Relaxed surfaces of Ni15Cu4Ga (P4/mmm)

Miller indices refer to the conventional cell with roughly a = 3.5 Å, c = 17.7 Å. A slab's termination, or an adsorbate's site, needn't be the most stable one. Unless it was free, the lattice is the bulk crystal's, which may come from another functional.

A (115) slab (16 Cu, 4 Ga and 60 Ni atoms, net moment 30.3 μB), relaxed in RPBE:
80
Lattice="5.0768 0 0 2.5384 21.9393 0 0 0 20.382" pbc="T T F"
Ga 2.538 14.6 6.945
Cu 5.077 1.43 7.035
Cu 2.538 5.816 7.038
Cu 5.077 10.207 7.035
Cu 5.077 18.983 7.042
Ni 2.538 1.436 7.139
Ni 1.274 3.619 7.14
Ni 3.802 3.619 7.14
Ni 5.077 5.818 7.138
Ni 1.26 8.005 7.142
Ni 3.817 8.005 7.142
Ni 2.538 10.203 7.142
Ni 3.803 12.398 7.122
Ni 6.351 12.398 7.122
Ni 5.077 14.605 7.113
Ni 3.806 16.794 7.136
Ni 6.348 16.794 7.136
Ni 2.538 19 7.143
Ni 3.805 21.176 7.14
Ni 6.349 21.176 7.14
Ni 2.538 4.353 9.149
Ni 2.538 13.14 9.149
Ni 1.26 2.152 9.151
Ni 3.817 2.152 9.151
Cu 5.077 4.347 9.179
Ni 1.278 6.53 9.151
Ni 3.798 6.53 9.151
Cu 2.538 8.722 9.176
Ni 5.077 8.733 9.153
Ni 3.82 10.908 9.151
Ni 6.334 10.908 9.151
Ga 5.077 13.137 9.174
Ni 3.795 15.336 9.152
Ni 6.359 15.336 9.152
Cu 2.538 17.531 9.179
Ni 5.077 17.54 9.152
Ni 3.815 19.714 9.153
Ni 6.338 19.714 9.153
Ni 2.538 21.917 9.151
Cu 5.077 21.906 9.181
Ni 1.26 0.697 11.231
Ni 3.817 0.697 11.231
Cu 2.538 2.882 11.201
Ni 5.077 2.871 11.231
Ni 1.277 5.074 11.229
Ni 3.8 5.074 11.229
Ni 2.538 7.248 11.23
Cu 5.077 7.257 11.203
Ni 1.256 9.452 11.23
Ni 3.821 9.452 11.23
Ni 5.077 11.648 11.233
Ga 2.538 11.651 11.208
Ni 3.796 13.88 11.231
Ni 6.358 13.88 11.231
Ni 2.538 16.055 11.229
Cu 5.077 16.066 11.206
Ni 3.817 18.258 11.231
Ni 6.337 18.258 11.231
Cu 2.538 20.441 11.203
Ni 5.077 20.435 11.233
Ni 2.538 1.413 13.243
Ni 1.266 3.612 13.242
Ni 3.811 3.612 13.242
Ni 5.077 5.788 13.239
Ni 1.267 7.994 13.246
Ni 3.81 7.994 13.246
Ni 5.077 14.585 13.24
Ni 3.798 16.783 13.24
Ni 6.356 16.783 13.24
Ni 2.538 18.971 13.244
Ni 3.813 21.169 13.242
Ni 6.341 21.169 13.242
Cu 5.077 1.419 13.347
Cu 2.538 5.805 13.34
Ni 2.538 10.184 13.269
Ni 3.812 12.39 13.26
Ni 6.341 12.39 13.26
Cu 2.538 14.581 13.347
Cu 5.077 18.972 13.344
Ga 5.077 10.188 13.437

A (115) slab with O added as an adsorbate (16 Cu, 4 Ga, 60 Ni and 1 O atoms, net moment 31.2 μB), relaxed in RPBE with the first 40 atoms held:
81
Lattice="5.0768 0 0 2.5384 21.9393 0 0 0 20.382" pbc="T T F"
Ga 2.538 14.6 5.695
Cu 5.077 1.43 5.785
Cu 2.538 5.816 5.788
Cu 5.077 10.207 5.785
Cu 5.077 18.983 5.792
Ni 2.538 1.436 5.889
Ni 1.274 3.619 5.89
Ni 3.802 3.619 5.89
Ni 5.077 5.818 5.888
Ni 1.26 8.005 5.892
Ni 3.817 8.005 5.892
Ni 2.538 10.203 5.892
Ni 3.803 12.398 5.872
Ni 6.351 12.398 5.872
Ni 5.077 14.605 5.863
Ni 3.806 16.794 5.886
Ni 6.348 16.794 5.886
Ni 2.538 19 5.893
Ni 3.805 21.176 5.89
Ni 6.349 21.176 5.89
Ni 1.26 2.152 7.901
Ni 3.817 2.152 7.901
Cu 5.077 4.347 7.929
Ni 2.538 4.353 7.899
Ni 1.278 6.53 7.901
Ni 3.798 6.53 7.901
Cu 2.538 8.722 7.926
Ni 5.077 8.733 7.903
Ni 3.82 10.908 7.901
Ni 6.334 10.908 7.901
Ni 2.538 13.14 7.899
Ga 5.077 13.137 7.924
Ni 3.795 15.336 7.902
Ni 6.359 15.336 7.902
Cu 2.538 17.531 7.929
Ni 5.077 17.54 7.902
Ni 3.815 19.714 7.903
Ni 6.338 19.714 7.903
Ni 2.538 21.917 7.901
Cu 5.077 21.906 7.931
Ni 1.265 0.69 9.97
Ni 3.812 0.69 9.97
Cu 2.538 2.891 9.988
Ni 5.077 2.866 9.968
Ni 1.273 5.067 9.967
Ni 3.804 5.067 9.967
Cu 5.077 7.244 9.974
Ni 2.538 7.264 9.968
Ni 1.254 9.458 9.974
Ni 3.823 9.458 9.974
Ga 2.538 11.656 9.956
Ni 5.077 11.653 9.984
Ni 3.795 13.882 9.983
Ni 6.358 13.882 9.983
Ni 2.538 16.052 9.978
Cu 5.077 16.064 9.956
Ni 3.816 18.252 9.982
Ni 6.337 18.252 9.982
Cu 2.538 20.435 9.951
Ni 5.077 20.424 9.979
Ni 2.538 1.38 11.975
Cu 2.538 5.858 12.032
Ni 1.261 8.033 11.989
Ni 3.816 8.033 11.989
Ni 2.538 10.202 12.016
Ni 3.812 12.402 12.011
Ni 6.342 12.402 12.011
Ni 5.077 14.588 11.994
Ni 3.797 16.775 11.992
Ni 6.357 16.775 11.992
Ni 2.538 18.955 11.995
Ni 3.818 21.138 11.986
Ni 6.335 21.138 11.986
Cu 5.077 1.353 12.065
Ni 1.291 3.579 12.081
Ni 3.786 3.579 12.081
Ni 5.077 5.835 12.084
Cu 2.538 14.582 12.102
Cu 5.077 18.954 12.096
Ga 5.077 10.214 12.195
O 5.077 4.339 13.148

A (115) slab with O added as an adsorbate (16 Cu, 4 Ga, 60 Ni and 1 O atoms, net moment 31 μB), relaxed in RPBE with the first 40 atoms held:
81
Lattice="5.0768 0 0 2.5384 21.9393 0 0 0 20.382" pbc="T T F"
Ga 2.538 14.6 5.695
Cu 5.077 1.43 5.785
Cu 2.538 5.816 5.788
Cu 5.077 10.207 5.785
Cu 5.077 18.983 5.792
Ni 2.538 1.436 5.889
Ni 1.274 3.619 5.89
Ni 3.802 3.619 5.89
Ni 5.077 5.818 5.888
Ni 1.26 8.005 5.892
Ni 3.817 8.005 5.892
Ni 2.538 10.203 5.892
Ni 3.803 12.398 5.872
Ni 6.351 12.398 5.872
Ni 5.077 14.605 5.863
Ni 3.806 16.794 5.886
Ni 6.348 16.794 5.886
Ni 2.538 19 5.893
Ni 3.805 21.176 5.89
Ni 6.349 21.176 5.89
Ni 1.26 2.152 7.901
Ni 3.817 2.152 7.901
Cu 5.077 4.347 7.929
Ni 2.538 4.353 7.899
Ni 1.278 6.53 7.901
Ni 3.798 6.53 7.901
Cu 2.538 8.722 7.926
Ni 5.077 8.733 7.903
Ni 3.82 10.908 7.901
Ni 6.334 10.908 7.901
Ni 2.538 13.14 7.899
Ga 5.077 13.137 7.924
Ni 3.795 15.336 7.902
Ni 6.359 15.336 7.902
Cu 2.538 17.531 7.929
Ni 5.077 17.54 7.902
Ni 3.815 19.714 7.903
Ni 6.338 19.714 7.903
Ni 2.538 21.917 7.901
Cu 5.077 21.906 7.931
Cu 2.538 2.886 9.949
Cu 2.538 20.447 9.949
Ni 1.26 0.705 9.978
Ni 3.817 0.705 9.978
Ni 5.077 2.874 9.98
Ni 1.277 5.074 9.98
Ni 3.8 5.074 9.98
Ni 2.538 7.244 9.98
Cu 5.077 7.253 9.953
Ni 1.256 9.444 9.98
Ni 3.821 9.444 9.98
Ga 2.538 11.644 9.956
Ni 5.077 11.635 9.973
Ni 3.806 13.868 9.981
Ni 6.348 13.868 9.981
Ni 2.538 16.058 9.996
Cu 5.077 16.06 9.966
Ni 3.814 18.254 9.983
Ni 6.34 18.254 9.983
Ni 5.077 20.444 9.97
Ni 2.538 1.427 11.992
Ni 1.266 3.614 11.992
Ni 3.81 3.614 11.992
Ni 5.077 5.782 11.991
Ni 1.268 7.979 11.997
Ni 3.809 7.979 11.997
Ni 2.538 10.161 12.019
Ni 3.822 12.346 11.999
Ni 6.332 12.346 11.999
Ni 2.538 18.999 11.98
Ni 3.809 21.195 11.984
Ni 6.344 21.195 11.984
Cu 5.077 1.431 12.097
Cu 2.538 5.799 12.092
Cu 2.538 14.52 12.054
Ni 5.077 14.532 12.083
Ni 3.771 16.822 12.086
Ni 6.382 16.822 12.086
Cu 5.077 19.037 12.067
Ga 5.077 10.159 12.198
O 5.077 16.046 13.12

A (115) slab with O2H added as an adsorbate (16 Cu, 4 Ga, 1 H, 60 Ni and 2 O atoms, net moment 31.7 μB), relaxed in RPBE with the first 40 atoms held:
83
Lattice="5.0768 0 0 2.5384 21.9393 0 0 0 20.382" pbc="T T F"
Ga 2.538 14.6 5.695
Cu 5.077 1.43 5.785
Cu 2.538 5.816 5.788
Cu 5.077 10.207 5.785
Cu 5.077 18.983 5.792
Ni 2.538 1.436 5.889
Ni 1.274 3.619 5.89
Ni 3.802 3.619 5.89
Ni 5.077 5.818 5.888
Ni 1.26 8.005 5.892
Ni 3.817 8.005 5.892
Ni 2.538 10.203 5.892
Ni 3.803 12.398 5.872
Ni 6.351 12.398 5.872
Ni 5.077 14.605 5.863
Ni 3.806 16.794 5.886
Ni 6.348 16.794 5.886
Ni 2.538 19 5.893
Ni 3.805 21.176 5.89
Ni 6.349 21.176 5.89
Ni 1.26 2.152 7.901
Ni 3.817 2.152 7.901
Cu 5.077 4.347 7.929
Ni 2.538 4.353 7.899
Ni 1.278 6.53 7.901
Ni 3.798 6.53 7.901
Cu 2.538 8.722 7.926
Ni 5.077 8.733 7.903
Ni 3.82 10.908 7.901
Ni 6.334 10.908 7.901
Ni 2.538 13.14 7.899
Ga 5.077 13.137 7.924
Ni 3.795 15.336 7.902
Ni 6.359 15.336 7.902
Cu 2.538 17.531 7.929
Ni 5.077 17.54 7.902
Ni 3.815 19.714 7.903
Ni 6.338 19.714 7.903
Ni 2.538 21.917 7.901
Cu 5.077 21.906 7.931
Cu 5.085 7.251 9.947
Cu 2.537 20.452 9.949
Ni 1.261 0.703 9.981
Ni 3.817 0.703 9.98
Cu 2.54 2.883 9.95
Ni 5.079 2.871 9.98
Ni 1.28 5.068 9.978
Ni 3.805 5.069 9.979
Ni 2.548 7.233 9.972
Ni 1.296 9.44 9.979
Ni 3.811 9.439 9.975
Ga 2.528 11.639 10.002
Ni 5.066 11.647 9.991
Ni 3.792 13.854 10.05
Ni 6.346 13.867 9.956
Ni 2.537 16.041 9.986
Cu 5.069 16.056 9.96
Ni 3.813 18.266 9.976
Ni 6.331 18.27 9.966
Ni 5.075 20.445 9.979
Ni 2.539 1.421 11.995
Ni 1.268 3.602 11.993
Ni 3.815 3.601 11.993
Ni 5.085 5.774 11.989
Ni 1.294 7.943 11.985
Ni 3.812 7.947 11.986
Ga 5.114 10.095 12.025
Ni 3.787 16.841 11.972
Ni 6.34 16.882 11.964
Ni 2.528 19.01 11.987
Ni 3.808 21.191 11.99
Ni 6.336 21.192 11.991
Cu 5.077 1.425 12.099
Cu 2.546 5.774 12.093
Ni 3.729 12.331 12.101
Ni 6.222 12.397 12.062
Ni 5.012 14.671 12.076
Cu 5.063 19.018 12.092
Ni 2.527 10.149 12.175
Cu 2.522 14.667 12.183
O 6.166 13.841 13.206
O 3.05 11.333 13.67
H 3.748 10.988 14.255

A (115) slab with O2H added as an adsorbate (16 Cu, 4 Ga, 1 H, 60 Ni and 2 O atoms, net moment 31.2 μB), relaxed in RPBE with the first 40 atoms held:
83
Lattice="5.0768 0 0 2.5384 21.9393 0 0 0 20.382" pbc="T T F"
Ga 2.538 14.6 5.695
Cu 5.077 1.43 5.785
Cu 2.538 5.816 5.788
Cu 5.077 10.207 5.785
Cu 5.077 18.983 5.792
Ni 2.538 1.436 5.889
Ni 1.274 3.619 5.89
Ni 3.802 3.619 5.89
Ni 5.077 5.818 5.888
Ni 1.26 8.005 5.892
Ni 3.817 8.005 5.892
Ni 2.538 10.203 5.892
Ni 3.803 12.398 5.872
Ni 6.351 12.398 5.872
Ni 5.077 14.605 5.863
Ni 3.806 16.794 5.886
Ni 6.348 16.794 5.886
Ni 2.538 19 5.893
Ni 3.805 21.176 5.89
Ni 6.349 21.176 5.89
Ni 1.26 2.152 7.901
Ni 3.817 2.152 7.901
Cu 5.077 4.347 7.929
Ni 2.538 4.353 7.899
Ni 1.278 6.53 7.901
Ni 3.798 6.53 7.901
Cu 2.538 8.722 7.926
Ni 5.077 8.733 7.903
Ni 3.82 10.908 7.901
Ni 6.334 10.908 7.901
Ni 2.538 13.14 7.899
Ga 5.077 13.137 7.924
Ni 3.795 15.336 7.902
Ni 6.359 15.336 7.902
Cu 2.538 17.531 7.929
Ni 5.077 17.54 7.902
Ni 3.815 19.714 7.903
Ni 6.338 19.714 7.903
Ni 2.538 21.917 7.901
Cu 5.077 21.906 7.931
Cu 2.539 2.88 9.949
Cu 5.075 7.241 9.95
Cu 2.542 20.447 9.944
Ni 1.263 0.702 9.979
Ni 3.819 0.7 9.98
Ni 5.078 2.868 9.979
Ni 1.276 5.066 9.979
Ni 3.8 5.066 9.98
Ni 2.537 7.23 9.973
Ni 1.257 9.432 9.962
Ni 3.815 9.432 9.962
Ni 5.073 11.641 9.997
Ga 2.536 11.65 9.985
Ni 3.79 13.87 9.989
Ni 6.352 13.864 9.976
Ni 2.543 16.06 9.978
Cu 5.098 16.064 9.975
Ni 6.35 18.246 10.006
Ni 3.831 18.267 9.965
Ni 5.085 20.441 9.976
Ni 3.843 16.869 11.941
Ni 2.542 1.418 11.994
Ni 1.268 3.597 11.993
Ni 3.813 3.597 11.993
Ni 5.077 5.76 11.991
Ni 1.275 7.938 11.992
Ni 3.797 7.938 11.992
Ni 2.534 10.13 11.993
Ni 5.04 14.582 11.995
Ni 2.559 19.022 11.978
Ni 3.822 21.188 11.988
Ni 6.349 21.193 11.988
Cu 5.082 1.421 12.098
Cu 2.538 5.771 12.094
Ga 5.071 10.067 12.13
Ni 3.797 12.316 12.13
Ni 6.335 12.307 12.126
Cu 2.535 14.605 12.109
Ni 6.369 16.835 12.098
Cu 5.096 19.022 12.086
O 5.071 13.175 13.167
O 1.968 15.869 13.637
H 6.357 15.461 14.194

A (115) slab with O2H added as an adsorbate (16 Cu, 4 Ga, 1 H, 60 Ni and 2 O atoms, net moment 31.8 μB), relaxed in RPBE with the first 40 atoms held:
83
Lattice="5.0768 0 0 2.5384 21.9393 0 0 0 20.382" pbc="T T F"
Ga 2.538 14.6 5.695
Cu 5.077 1.43 5.785
Cu 2.538 5.816 5.788
Cu 5.077 10.207 5.785
Cu 5.077 18.983 5.792
Ni 2.538 1.436 5.889
Ni 1.274 3.619 5.89
Ni 3.802 3.619 5.89
Ni 5.077 5.818 5.888
Ni 1.26 8.005 5.892
Ni 3.817 8.005 5.892
Ni 2.538 10.203 5.892
Ni 3.803 12.398 5.872
Ni 6.351 12.398 5.872
Ni 5.077 14.605 5.863
Ni 3.806 16.794 5.886
Ni 6.348 16.794 5.886
Ni 2.538 19 5.893
Ni 3.805 21.176 5.89
Ni 6.349 21.176 5.89
Ni 1.26 2.152 7.901
Ni 3.817 2.152 7.901
Cu 5.077 4.347 7.929
Ni 2.538 4.353 7.899
Ni 1.278 6.53 7.901
Ni 3.798 6.53 7.901
Cu 2.538 8.722 7.926
Ni 5.077 8.733 7.903
Ni 3.82 10.908 7.901
Ni 6.334 10.908 7.901
Ni 2.538 13.14 7.899
Ga 5.077 13.137 7.924
Ni 3.795 15.336 7.902
Ni 6.359 15.336 7.902
Cu 2.538 17.531 7.929
Ni 5.077 17.54 7.902
Ni 3.815 19.714 7.903
Ni 6.338 19.714 7.903
Ni 2.538 21.917 7.901
Cu 5.077 21.906 7.931
Cu 2.534 2.874 9.949
Cu 5.078 16.078 9.942
Ni 1.258 0.694 9.981
Ni 3.815 0.695 9.981
Ni 5.073 2.86 9.976
Ni 1.269 5.065 9.974
Ni 3.794 5.058 9.969
Ni 2.544 7.233 9.978
Cu 5.051 7.253 9.972
Ni 1.286 9.445 9.96
Ni 3.815 9.443 9.978
Ga 2.542 11.643 10.022
Ni 5.076 11.669 9.978
Ni 3.794 13.878 9.997
Ni 6.363 13.877 9.997
Ni 2.539 16.064 9.973
Ni 3.817 18.269 9.977
Ni 6.337 18.269 9.977
Cu 2.538 20.446 9.95
Ni 5.076 20.438 9.981
Ni 2.536 1.394 11.995
Ni 1.257 3.573 11.989
Ni 3.809 3.565 11.99
Ni 5.065 5.732 11.981
Ni 1.253 7.872 11.966
Ga 5.16 10.051 12.013
Ni 5.082 14.678 11.977
Ni 3.8 16.821 11.983
Ni 6.358 16.821 11.983
Ni 2.539 18.988 11.992
Ni 3.813 21.167 11.993
Ni 6.34 21.167 11.992
Cu 5.075 1.398 12.1
Cu 2.536 5.724 12.074
Ni 2.567 10.112 12.086
Ni 3.801 12.468 12.109
Ni 6.375 12.463 12.114
Cu 2.543 14.647 12.088
Cu 5.077 18.987 12.096
Ni 3.806 7.926 12.152
O 5.07 11.596 13.18
O 3.037 8.974 13.64
H 3.672 9.38 14.258

A (115) slab with H added as an adsorbate (16 Cu, 4 Ga, 1 H and 60 Ni atoms, net moment 31.3 μB), relaxed in RPBE with the first 40 atoms held:
81
Lattice="5.0768 0 0 2.5384 21.9393 0 0 0 20.382" pbc="T T F"
Ga 2.538 14.6 5.695
Cu 5.077 1.43 5.785
Cu 2.538 5.816 5.788
Cu 5.077 10.207 5.785
Cu 5.077 18.983 5.792
Ni 2.538 1.436 5.889
Ni 1.274 3.619 5.89
Ni 3.802 3.619 5.89
Ni 5.077 5.818 5.888
Ni 1.26 8.005 5.892
Ni 3.817 8.005 5.892
Ni 2.538 10.203 5.892
Ni 3.803 12.398 5.872
Ni 6.351 12.398 5.872
Ni 5.077 14.605 5.863
Ni 3.806 16.794 5.886
Ni 6.348 16.794 5.886
Ni 2.538 19 5.893
Ni 3.805 21.176 5.89
Ni 6.349 21.176 5.89
Ni 1.26 2.152 7.901
Ni 3.817 2.152 7.901
Cu 5.077 4.347 7.929
Ni 2.538 4.353 7.899
Ni 1.278 6.53 7.901
Ni 3.798 6.53 7.901
Cu 2.538 8.722 7.926
Ni 5.077 8.733 7.903
Ni 3.82 10.908 7.901
Ni 6.334 10.908 7.901
Ni 2.538 13.14 7.899
Ga 5.077 13.137 7.924
Ni 3.795 15.336 7.902
Ni 6.359 15.336 7.902
Cu 2.538 17.531 7.929
Ni 5.077 17.54 7.902
Ni 3.815 19.714 7.903
Ni 6.338 19.714 7.903
Ni 2.538 21.917 7.901
Cu 5.077 21.906 7.931
Ni 1.26 0.695 9.982
Ni 3.817 0.695 9.982
Cu 2.538 2.88 9.952
Ni 5.077 2.868 9.981
Ni 1.277 5.072 9.98
Ni 3.8 5.072 9.98
Ni 2.538 7.246 9.978
Cu 5.077 7.257 9.951
Ni 1.261 9.452 9.983
Ni 3.816 9.452 9.983
Ga 2.538 11.649 9.973
Ni 5.077 11.653 9.985
Ni 3.797 13.875 9.983
Ni 6.357 13.875 9.983
Ni 2.538 16.051 9.978
Cu 5.077 16.064 9.955
Ni 3.817 18.257 9.982
Ni 6.337 18.257 9.982
Cu 2.538 20.439 9.953
Ni 5.077 20.433 9.984
Ni 2.538 1.41 11.993
Ni 1.266 3.608 11.992
Ni 3.811 3.608 11.992
Ni 5.077 5.788 11.989
Ni 1.273 7.988 11.989
Ni 3.804 7.988 11.989
Ni 5.077 14.573 11.978
Ni 3.8 16.783 11.991
Ni 6.354 16.783 11.991
Ni 2.538 18.97 11.994
Ni 3.813 21.167 11.992
Ni 6.34 21.167 11.992
Cu 5.077 1.416 12.096
Cu 2.538 5.799 12.091
Ni 2.538 10.189 12.081
Ni 3.814 12.389 12.052
Ni 6.339 12.389 12.052
Cu 2.538 14.595 12.095
Cu 5.077 18.97 12.094
Ga 5.077 10.179 12.159
H 2.538 11.691 12.947

A (115) slab with H added as an adsorbate (16 Cu, 4 Ga, 1 H and 60 Ni atoms, net moment 31.6 μB), relaxed in RPBE with the first 40 atoms held:
81
Lattice="5.0768 0 0 2.5384 21.9393 0 0 0 20.382" pbc="T T F"
Ga 2.538 14.6 5.695
Cu 5.077 1.43 5.785
Cu 2.538 5.816 5.788
Cu 5.077 10.207 5.785
Cu 5.077 18.983 5.792
Ni 2.538 1.436 5.889
Ni 1.274 3.619 5.89
Ni 3.802 3.619 5.89
Ni 5.077 5.818 5.888
Ni 1.26 8.005 5.892
Ni 3.817 8.005 5.892
Ni 2.538 10.203 5.892
Ni 3.803 12.398 5.872
Ni 6.351 12.398 5.872
Ni 5.077 14.605 5.863
Ni 3.806 16.794 5.886
Ni 6.348 16.794 5.886
Ni 2.538 19 5.893
Ni 3.805 21.176 5.89
Ni 6.349 21.176 5.89
Ni 1.26 2.152 7.901
Ni 3.817 2.152 7.901
Cu 5.077 4.347 7.929
Ni 2.538 4.353 7.899
Ni 1.278 6.53 7.901
Ni 3.798 6.53 7.901
Cu 2.538 8.722 7.926
Ni 5.077 8.733 7.903
Ni 3.82 10.908 7.901
Ni 6.334 10.908 7.901
Ni 2.538 13.14 7.899
Ga 5.077 13.137 7.924
Ni 3.795 15.336 7.902
Ni 6.359 15.336 7.902
Cu 2.538 17.531 7.929
Ni 5.077 17.54 7.902
Ni 3.815 19.714 7.903
Ni 6.338 19.714 7.903
Ni 2.538 21.917 7.901
Cu 5.077 21.906 7.931
Cu 2.538 2.879 9.95
Ni 1.26 0.694 9.982
Ni 3.817 0.694 9.982
Ni 5.077 2.868 9.979
Ni 1.276 5.073 9.979
Ni 3.8 5.073 9.979
Ni 2.538 7.254 9.986
Cu 5.077 7.255 9.958
Ni 1.258 9.449 9.98
Ni 3.819 9.449 9.98
Ni 5.077 11.649 9.982
Ga 2.538 11.654 9.955
Ni 3.795 13.881 9.983
Ni 6.359 13.881 9.983
Ni 2.538 16.054 9.98
Cu 5.077 16.065 9.957
Ni 3.817 18.256 9.983
Ni 6.337 18.256 9.983
Cu 2.538 20.438 9.953
Ni 5.077 20.432 9.984
Ni 2.538 1.405 11.992
Ni 1.264 3.602 11.986
Ni 3.813 3.602 11.986
Ni 5.077 5.772 12.026
Ni 1.27 8.002 12.038
Ni 3.807 8.002 12.038
Ni 2.538 10.185 12.005
Ni 3.812 12.394 12.01
Ni 6.342 12.394 12.01
Ni 5.077 14.587 11.993
Ni 3.798 16.783 11.992
Ni 6.356 16.783 11.992
Ni 2.538 18.969 11.995
Ni 3.813 21.165 11.992
Ni 6.341 21.165 11.992
Cu 5.077 1.413 12.096
Cu 2.538 5.79 12.082
Cu 2.538 14.582 12.101
Cu 5.077 18.969 12.095
Ga 5.077 10.196 12.178
H 5.077 7.232 12.898

A (115) slab with H added as an adsorbate (16 Cu, 4 Ga, 1 H and 60 Ni atoms, net moment 31.3 μB), relaxed in RPBE with the first 40 atoms held:
81
Lattice="5.0768 0 0 2.5384 21.9393 0 0 0 20.382" pbc="T T F"
Ga 2.538 14.6 5.695
Cu 5.077 1.43 5.785
Cu 2.538 5.816 5.788
Cu 5.077 10.207 5.785
Cu 5.077 18.983 5.792
Ni 2.538 1.436 5.889
Ni 1.274 3.619 5.89
Ni 3.802 3.619 5.89
Ni 5.077 5.818 5.888
Ni 1.26 8.005 5.892
Ni 3.817 8.005 5.892
Ni 2.538 10.203 5.892
Ni 3.803 12.398 5.872
Ni 6.351 12.398 5.872
Ni 5.077 14.605 5.863
Ni 3.806 16.794 5.886
Ni 6.348 16.794 5.886
Ni 2.538 19 5.893
Ni 3.805 21.176 5.89
Ni 6.349 21.176 5.89
Ni 1.26 2.152 7.901
Ni 3.817 2.152 7.901
Cu 5.077 4.347 7.929
Ni 2.538 4.353 7.899
Ni 1.278 6.53 7.901
Ni 3.798 6.53 7.901
Cu 2.538 8.722 7.926
Ni 5.077 8.733 7.903
Ni 3.82 10.908 7.901
Ni 6.334 10.908 7.901
Ni 2.538 13.14 7.899
Ga 5.077 13.137 7.924
Ni 3.795 15.336 7.902
Ni 6.359 15.336 7.902
Cu 2.538 17.531 7.929
Ni 5.077 17.54 7.902
Ni 3.815 19.714 7.903
Ni 6.338 19.714 7.903
Ni 2.538 21.917 7.901
Cu 5.077 21.906 7.931
Ni 1.26 0.697 9.982
Ni 3.817 0.697 9.982
Cu 2.538 2.881 9.951
Ni 5.077 2.87 9.982
Ni 1.277 5.074 9.98
Ni 3.8 5.074 9.98
Ni 2.538 7.248 9.98
Cu 5.077 7.258 9.952
Ni 1.258 9.454 9.98
Ni 3.819 9.454 9.98
Ga 2.538 11.656 9.97
Ni 5.077 11.656 9.994
Ni 3.8 13.88 9.976
Ni 6.353 13.88 9.976
Ni 2.538 16.043 9.992
Cu 5.077 16.072 9.952
Ni 3.816 18.259 9.982
Ni 6.338 18.259 9.982
Cu 2.538 20.441 9.953
Ni 5.077 20.435 9.984
Ni 2.538 1.413 11.993
Ni 1.266 3.611 11.992
Ni 3.811 3.611 11.992
Ni 5.077 5.787 11.99
Ni 1.266 7.991 11.994
Ni 3.811 7.991 11.994
Ni 2.538 10.166 12.025
Ni 3.818 12.392 12.04
Ni 6.336 12.392 12.04
Ni 5.077 14.607 11.97
Ni 3.798 16.787 11.992
Ni 6.356 16.787 11.992
Ni 2.538 18.973 11.994
Ni 3.813 21.17 11.992
Ni 6.34 21.17 11.992
Cu 5.077 1.418 12.096
Cu 2.538 5.803 12.091
Cu 2.538 14.584 12.13
Cu 5.077 18.973 12.094
Ga 5.077 10.197 12.18
H 2.538 12.928 12.981

A (115) slab with Cl added as an adsorbate (1 Cl, 16 Cu, 4 Ga and 60 Ni atoms, net moment 31.3 μB), relaxed in RPBE with the first 40 atoms held:
81
Lattice="5.0768 0 0 2.5384 21.9393 0 0 0 20.382" pbc="T T F"
Ga 2.538 14.6 5.695
Cu 5.077 1.43 5.785
Cu 2.538 5.816 5.788
Cu 5.077 10.207 5.785
Cu 5.077 18.983 5.792
Ni 2.538 1.436 5.889
Ni 1.274 3.619 5.89
Ni 3.802 3.619 5.89
Ni 5.077 5.818 5.888
Ni 1.26 8.005 5.892
Ni 3.817 8.005 5.892
Ni 2.538 10.203 5.892
Ni 3.803 12.398 5.872
Ni 6.351 12.398 5.872
Ni 5.077 14.605 5.863
Ni 3.806 16.794 5.886
Ni 6.348 16.794 5.886
Ni 2.538 19 5.893
Ni 3.805 21.176 5.89
Ni 6.349 21.176 5.89
Ni 1.26 2.152 7.901
Ni 3.817 2.152 7.901
Cu 5.077 4.347 7.929
Ni 2.538 4.353 7.899
Ni 1.278 6.53 7.901
Ni 3.798 6.53 7.901
Cu 2.538 8.722 7.926
Ni 5.077 8.733 7.903
Ni 3.82 10.908 7.901
Ni 6.334 10.908 7.901
Ni 2.538 13.14 7.899
Ga 5.077 13.137 7.924
Ni 3.795 15.336 7.902
Ni 6.359 15.336 7.902
Cu 2.538 17.531 7.929
Ni 5.077 17.54 7.902
Ni 3.815 19.714 7.903
Ni 6.338 19.714 7.903
Ni 2.538 21.917 7.901
Cu 5.077 21.906 7.931
Cu 5.077 7.249 9.947
Cu 5.077 16.073 9.946
Ni 1.26 0.7 9.981
Ni 3.817 0.7 9.981
Cu 2.538 2.881 9.951
Ni 5.077 2.87 9.98
Ni 1.277 5.07 9.98
Ni 3.8 5.07 9.98
Ni 2.538 7.24 9.976
Ni 1.257 9.446 9.97
Ni 3.82 9.446 9.97
Ga 2.538 11.658 9.985
Ni 5.077 11.659 10.027
Ni 3.8 13.871 9.988
Ni 6.354 13.871 9.988
Ni 2.538 16.044 9.994
Ni 3.816 18.267 9.977
Ni 6.338 18.267 9.977
Cu 2.538 20.448 9.951
Ni 5.077 20.441 9.983
Ni 2.538 1.414 11.994
Ni 1.266 3.603 11.992
Ni 3.811 3.603 11.992
Ni 5.077 5.772 11.989
Ni 1.267 7.961 11.989
Ni 3.81 7.961 11.989
Ni 2.538 10.118 12.001
Ni 5.077 14.629 11.955
Ni 3.807 16.822 11.985
Ni 6.347 16.822 11.985
Ni 2.538 18.99 11.991
Ni 3.813 21.18 11.992
Ni 6.341 21.18 11.992
Cu 5.077 1.42 12.098
Cu 2.538 5.786 12.093
Ni 3.837 12.356 12.075
Ni 6.317 12.356 12.075
Cu 2.538 14.647 12.115
Cu 5.077 18.995 12.095
Ga 5.077 10.146 12.155
Cl 2.538 12.9 13.875
